Relaxed surfaces of Os3B4 (P63/mmc)

Miller indices refer to the conventional cell with roughly a = 2.9 Å, c = 18.6 Å. A slab's termination, or an adsorbate's site, needn't be the most stable one. Unless it was free, the lattice is the bulk crystal's, which may come from another functional.

A (10-10) slab (40 B and 30 Os atoms), relaxed in r2SCAN:
70
Lattice="2.915 0 0 0 18.5775 0 0 0 25.3194" pbc="T T F"
B 1.458 0.397 7.244
B 1.458 8.891 7.244
B 1.458 3.247 7.327
B 1.458 6.042 7.327
Os 1.458 11.033 7.329
Os 1.458 13.933 7.341
Os 1.458 16.833 7.329
B 0 9.611 7.935
B 0 12.507 7.907
B 0 15.359 7.907
B 0 18.255 7.935
Os 0 1.846 8.034
Os 0 4.644 8.04
Os 0 7.443 8.034
B 0 0.412 9.705
B 0 8.877 9.705
Os 0 11.065 9.718
Os 0 13.933 9.696
Os 0 16.802 9.718
B 0 3.25 9.754
B 0 6.039 9.754
B 1.458 9.663 10.547
B 1.458 12.525 10.521
B 1.458 15.341 10.521
B 1.458 18.203 10.547
Os 1.458 1.814 10.582
Os 1.458 4.644 10.587
Os 1.458 7.474 10.582
B 1.458 0.392 12.242
B 1.458 8.896 12.242
Os 1.458 11.089 12.219
Os 1.458 13.933 12.207
Os 1.458 16.777 12.219
B 1.458 3.248 12.271
B 1.458 6.04 12.271
B 0 12.537 13.048
B 0 15.329 13.048
Os 0 1.8 13.101
Os 0 4.644 13.113
Os 0 7.489 13.101
B 0 9.681 13.078
B 0 18.185 13.078
Os 0 11.103 14.738
Os 0 13.933 14.732
Os 0 16.763 14.738
B 0 0.374 14.773
B 0 3.237 14.798
B 0 6.052 14.798
B 0 8.914 14.773
Os 1.458 1.776 15.601
Os 1.458 4.644 15.623
Os 1.458 7.513 15.601
B 1.458 9.7 15.615
B 1.458 12.539 15.565
B 1.458 15.328 15.565
B 1.458 18.166 15.615
Os 1.458 11.135 17.285
Os 1.458 13.933 17.279
Os 1.458 16.732 17.285
B 1.458 0.322 17.385
B 1.458 3.218 17.413
B 1.458 6.071 17.413
B 1.458 8.966 17.385
Os 0 1.744 17.991
Os 0 4.644 17.978
Os 0 7.544 17.991
B 0 12.536 17.992
B 0 15.331 17.992
B 0 9.686 18.075
B 0 18.18 18.075

A (10-11) slab (40 B and 30 Os atoms), relaxed in r2SCAN with the first 26 atoms held:
70
Lattice="2.915 0 0 1.4575 18.7482 0 0 0 27.149" pbc="T T F"
B 1.458 2.421 11.432
B 1.458 14.628 11.392
B 1.458 5.197 11.809
B 1.458 17.451 11.776
Os 2.915 0.881 12.072
B 1.458 8.02 12.193
Os 2.915 3.696 12.455
Os 1.458 10.199 12.489
Os 2.915 6.51 12.837
Os 1.458 13.013 12.871
B 2.915 8.689 13.133
Os 1.458 15.828 13.254
B 2.915 11.512 13.517
B 1.458 18.006 13.55
B 2.915 2.081 13.934
B 2.915 14.288 13.894
B 2.915 4.857 14.311
B 2.915 17.111 14.278
Os 1.458 0.541 14.574
B 2.915 7.68 14.694
Os 1.458 3.356 14.956
Os 2.915 9.859 14.99
Os 1.458 6.17 15.338
Os 2.915 12.673 15.373
B 1.458 8.349 15.635
Os 2.915 15.488 15.755
B 1.458 8.563 7.309
B 2.915 9.348 7.257
Os 1.458 10.808 7.587
Os 2.915 7.233 7.981
Os 1.458 13.643 8.054
Os 1.458 16.517 8.405
B 2.915 12.158 8.488
B 1.458 18.649 8.596
B 2.915 14.985 8.786
B 2.915 2.741 9.079
B 2.915 5.481 9.18
B 2.915 17.847 9.192
Os 1.458 1.236 9.563
B 2.915 8.34 9.697
Os 1.458 4.021 9.928
Os 2.915 10.518 10.016
Os 1.458 6.81 10.367
Os 2.915 13.355 10.384
B 1.458 9.004 10.595
Os 2.915 16.18 10.773
B 1.458 11.846 11.013
B 2.915 18.347 11.037
B 1.458 11.173 16.007
B 2.915 17.656 16.051
B 1.458 1.736 16.437
B 1.458 13.955 16.384
B 1.458 4.53 16.806
B 1.458 16.771 16.792
Os 2.915 0.194 17.054
B 1.458 7.354 17.308
Os 2.915 3.028 17.424
Os 1.458 9.53 17.512
Os 2.915 5.848 17.766
Os 1.458 12.332 17.891
B 2.915 7.977 18.114
Os 1.458 15.131 18.276
B 2.915 10.839 18.397
B 1.458 17.281 18.617
B 2.915 13.636 18.781
B 2.915 1.45 19.022
B 2.915 4.288 19.238
B 2.915 16.486 19.241
Os 2.915 18.614 19.406
Os 1.458 2.784 19.815

A (20-21) slab (72 B and 54 Os atoms), relaxed in r2SCAN with the first 50 atoms held:
126
Lattice="2.915 0 0 1.4575 37.2406 0 0 0 26.2654" pbc="T T F"
B 1.458 15.014 10.985
B 2.915 27.18 10.968
Os 2.915 29.374 11.117
B 1.458 17.856 11.178
Os 1.458 20.049 11.327
Os 2.915 32.208 11.31
Os 1.458 22.883 11.519
Os 2.915 35.041 11.502
Os 1.458 25.717 11.712
B 2.915 37.235 11.651
B 1.458 2.837 11.844
B 1.458 27.911 11.861
B 1.458 5.632 12.034
B 1.458 30.753 12.054
B 1.458 8.474 12.227
B 1.458 33.548 12.244
Os 1.458 10.668 12.376
B 1.458 36.391 12.437
Os 2.915 1.344 12.586
Os 1.458 13.502 12.569
Os 2.915 4.177 12.779
Os 1.458 16.336 12.761
B 1.458 18.529 12.91
Os 2.915 7.011 12.971
B 2.915 9.205 13.12
B 1.458 21.371 13.104
B 2.915 12.047 13.313
B 1.458 24.167 13.294
B 2.915 14.842 13.503
B 1.458 27.009 13.487
Os 1.458 29.203 13.636
B 2.915 17.685 13.697
Os 2.915 19.878 13.846
Os 1.458 32.037 13.828
Os 2.915 22.712 14.038
Os 1.458 34.87 14.021
Os 2.915 25.546 14.231
B 1.458 37.064 14.17
B 2.915 2.666 14.363
B 2.915 27.739 14.38
B 2.915 5.461 14.553
B 2.915 30.582 14.573
B 2.915 8.303 14.746
B 2.915 33.377 14.763
Os 2.915 10.497 14.895
B 2.915 36.22 14.956
Os 1.458 1.172 15.105
Os 2.915 13.331 15.088
Os 1.458 4.006 15.297
Os 2.915 16.164 15.28
B 2.915 9.473 7.219
B 1.458 8.692 7.317
Os 1.457 10.953 7.444
Os 1.457 13.818 7.721
Os 1.457 16.712 7.877
B 1.457 18.852 7.92
Os 2.915 7.41 8.075
B 2.915 12.361 8.25
B 1.457 21.702 8.181
B 2.915 15.206 8.362
B 1.457 24.503 8.379
B 1.457 27.357 8.499
B 2.915 18.093 8.574
Os 1.457 29.483 8.737
Os 2.915 20.254 8.793
Os 2.915 23.053 8.985
Os 1.458 32.361 8.953
Os 1.458 35.24 9.13
B 2.915 0.137 9.183
Os 2.915 25.856 9.182
B 2.915 28.025 9.249
B 2.915 5.744 9.394
B 2.915 30.908 9.428
B 2.915 2.998 9.478
B 2.915 33.738 9.62
B 2.915 8.628 9.714
B 2.915 36.617 9.832
Os 2.915 10.823 9.886
Os 1.458 1.53 10.062
Os 2.915 13.678 10.064
Os 1.458 4.337 10.23
Os 2.915 16.524 10.262
B 2.915 18.706 10.376
Os 1.458 7.147 10.484
B 1.458 9.35 10.566
B 2.915 21.541 10.6
B 1.457 12.213 10.794
B 2.915 24.331 10.79
B 2.915 18.348 15.429
Os 1.458 6.861 15.481
B 2.915 21.195 15.625
B 1.458 9.04 15.657
B 1.458 11.883 15.817
B 2.915 24.007 15.803
B 1.458 14.681 16.012
B 2.915 26.858 16.116
B 1.458 17.515 16.229
Os 2.915 29.038 16.177
Os 1.458 19.7 16.343
Os 2.915 31.853 16.376
Os 1.458 22.552 16.523
Os 2.915 34.664 16.552
Os 1.457 25.386 16.671
B 2.915 36.826 16.773
B 1.458 27.53 16.879
B 1.457 2.471 16.989
B 1.457 30.399 16.975
B 1.458 5.309 17.174
B 1.457 33.217 17.167
B 1.458 8.195 17.364
Os 1.458 10.367 17.433
B 1.457 36.067 17.426
Os 2.915 0.964 17.479
Os 1.458 13.174 17.621
Os 2.915 3.853 17.652
Os 1.458 15.986 17.822
Os 2.915 6.735 17.868
B 1.458 18.151 18.017
B 2.915 8.863 18.113
B 2.916 11.724 18.234
B 1.457 21.083 18.221
B 1.457 23.934 18.247
B 2.916 14.528 18.425
B 2.915 17.4 18.694
Os 2.915 19.533 18.715
Os 2.916 22.469 18.92

A (10-12) slab (40 B and 30 Os atoms), relaxed in r2SCAN:
70
Lattice="2.915 0 0 0 19.2514 0 0 0 27.3725" pbc="T T F"
Os 1.458 13.09 7.328
B 0 11.543 7.715
Os 1.458 15.915 8.11
B 0 14.296 8.304
B 0 7.591 8.364
B 1.458 8.377 8.44
B 1.458 18.004 8.545
Os 1.458 6.188 8.892
Os 0 9.811 8.909
B 0 17.137 9.057
B 1.458 1.531 9.393
Os 0 12.528 9.686
Os 0 19.218 9.677
B 1.458 4.266 9.826
B 1.458 10.961 10.132
Os 0 2.704 10.388
Os 0 15.297 10.402
B 1.458 7.036 10.742
B 1.458 13.697 10.821
B 0 17.417 10.938
Os 0 5.423 11.193
Os 1.458 9.149 11.365
B 1.458 16.452 11.56
B 0 0.925 11.689
B 0 7.569 11.719
Os 1.458 11.906 12.085
Os 1.458 18.566 12.126
B 0 3.615 12.404
B 0 10.33 12.526
Os 1.458 14.643 12.816
Os 1.458 2.056 12.863
B 0 6.38 13.162
B 0 13.041 13.258
B 1.458 16.757 13.379
Os 1.458 4.803 13.613
Os 0 8.49 13.76
B 0 15.787 13.994
B 1.458 0.252 14.115
B 1.458 6.913 14.21
Os 0 11.236 14.51
Os 0 17.901 14.557
B 1.458 2.963 14.846
B 1.458 9.678 14.969
Os 0 13.978 15.247
Os 0 1.387 15.288
B 1.458 5.724 15.654
B 1.458 12.368 15.683
B 0 16.092 15.813
Os 0 4.144 16.008
Os 1.458 7.869 16.18
B 1.458 15.127 16.434
B 0 6.256 16.63
B 0 18.847 16.552
Os 1.458 10.588 16.985
Os 1.458 17.248 16.97
B 0 2.332 17.24
B 0 9.027 17.547
Os 1.458 0.765 17.687
Os 1.458 13.326 17.695
B 0 11.761 17.98
B 1.458 15.407 18.315
Os 1.458 3.481 18.464
Os 0 7.104 18.48
B 0 14.54 18.827
B 0 4.916 18.932
B 1.458 5.702 19.009
B 1.458 18.248 19.069
Os 0 16.629 19.262
B 1.458 1.75 19.658
Os 0 0.202 20.044

A (20-23) slab (72 B and 54 Os atoms), relaxed in r2SCAN with the first 54 atoms held:
126
Lattice="2.915 0 0 1.4575 37.919 0 0 0 26.9542" pbc="T T F"
B 1.458 7.539 11.131
B 2.915 20.709 11.239
B 1.458 16.976 11.337
B 2.915 30.147 11.445
Os 1.458 34.471 11.468
Os 1.458 9.693 11.57
Os 2.915 5.989 11.674
Os 1.458 19.131 11.776
B 2.915 23.454 11.799
B 1.458 36.625 11.907
B 2.915 32.892 12.005
B 2.915 8.144 12.113
Os 1.458 12.476 12.137
Os 1.458 21.914 12.343
B 2.915 26.246 12.368
B 2.915 1.497 12.476
B 2.915 35.684 12.574
B 2.915 10.935 12.682
Os 1.458 15.259 12.705
Os 2.915 28.4 12.807
Os 1.458 24.697 12.911
B 2.915 4.243 13.035
Os 2.915 37.838 13.013
B 1.458 17.413 13.144
B 2.915 13.681 13.242
B 1.458 26.851 13.35
Os 2.915 31.183 13.374
Os 1.458 2.702 13.58
B 2.915 7.034 13.604
B 1.458 20.205 13.713
B 2.915 16.472 13.811
B 1.458 29.643 13.919
Os 2.915 33.966 13.941
Os 2.915 9.189 14.044
Os 1.458 5.485 14.147
Os 2.915 18.626 14.25
B 1.458 22.95 14.272
B 2.915 36.121 14.38
B 1.458 32.388 14.478
B 1.458 7.639 14.587
Os 2.915 11.972 14.611
Os 2.915 21.409 14.817
B 1.458 25.742 14.841
B 1.458 0.993 14.949
B 1.458 35.179 15.047
B 1.458 10.431 15.156
Os 2.915 14.755 15.178
Os 1.458 27.896 15.28
Os 2.915 24.193 15.384
B 1.458 3.739 15.509
Os 1.458 37.334 15.486
B 2.915 16.909 15.617
B 1.458 13.176 15.715
B 2.915 26.347 15.823
Os 1.458 13.379 7.324
B 2.915 11.845 7.81
Os 1.457 16.258 7.924
B 2.915 14.654 8.206
B 1.458 18.367 8.232
Os 2.915 32.07 8.562
B 2.915 7.983 8.735
B 2.915 17.534 8.804
B 1.458 21.179 8.874
B 1.458 30.529 9.035
Os 2.915 10.214 9.163
Os 2.915 34.953 9.152
Os 1.458 6.552 9.333
Os 2.915 19.657 9.282
B 1.458 8.691 9.371
B 1.458 23.948 9.444
B 1.458 33.352 9.439
B 2.915 37.062 9.47
Os 2.915 12.985 9.7
Os 2.915 22.424 9.846
B 1.458 26.785 9.918
B 1.458 36.231 10.034
B 1.458 1.965 10.159
B 1.458 11.448 10.226
Os 2.915 15.776 10.249
B 1.458 4.704 10.395
Os 2.915 25.195 10.414
Os 1.458 28.884 10.405
Os 2.916 0.427 10.525
B 2.915 17.922 10.659
B 1.458 14.202 10.768
B 2.915 27.352 10.767
Os 1.457 31.672 10.926
Os 2.915 3.205 11.075
Os 1.457 30.673 15.877
Os 2.915 2.199 16.043
B 1.457 6.552 16.116
B 2.915 19.685 16.186
B 1.458 15.972 16.293
Os 1.457 33.441 16.422
Os 1.457 8.728 16.488
Os 2.915 5.002 16.599
B 2.915 29.181 16.558
Os 1.457 18.115 16.703
B 2.915 22.441 16.728
B 2.915 31.908 16.796
B 1.457 35.551 16.929
B 2.915 7.156 17.056
Os 1.457 11.488 17.114
Os 1.457 20.905 17.255
B 2.915 0.464 17.532
B 2.915 34.714 17.474
B 2.915 25.198 17.579
Os 2.915 27.335 17.623
Os 1.457 14.256 17.665
B 2.915 9.976 17.759
Os 1.458 23.676 17.787
Os 2.915 36.826 17.812
B 2.915 3.267 18.01
B 2.915 12.716 18.041
B 1.457 16.37 18.154
B 1.457 25.902 18.22
Os 1.457 1.757 18.349
B 2.915 15.535 18.72
B 1.458 19.242 18.746
Os 2.915 8.147 18.841
Os 1.457 4.554 19.001
Os 2.915 17.645 19.033
B 1.458 22.052 19.144
B 2.915 5.989 19.43
B 1.457 6.776 19.425
Os 2.915 20.517 19.627
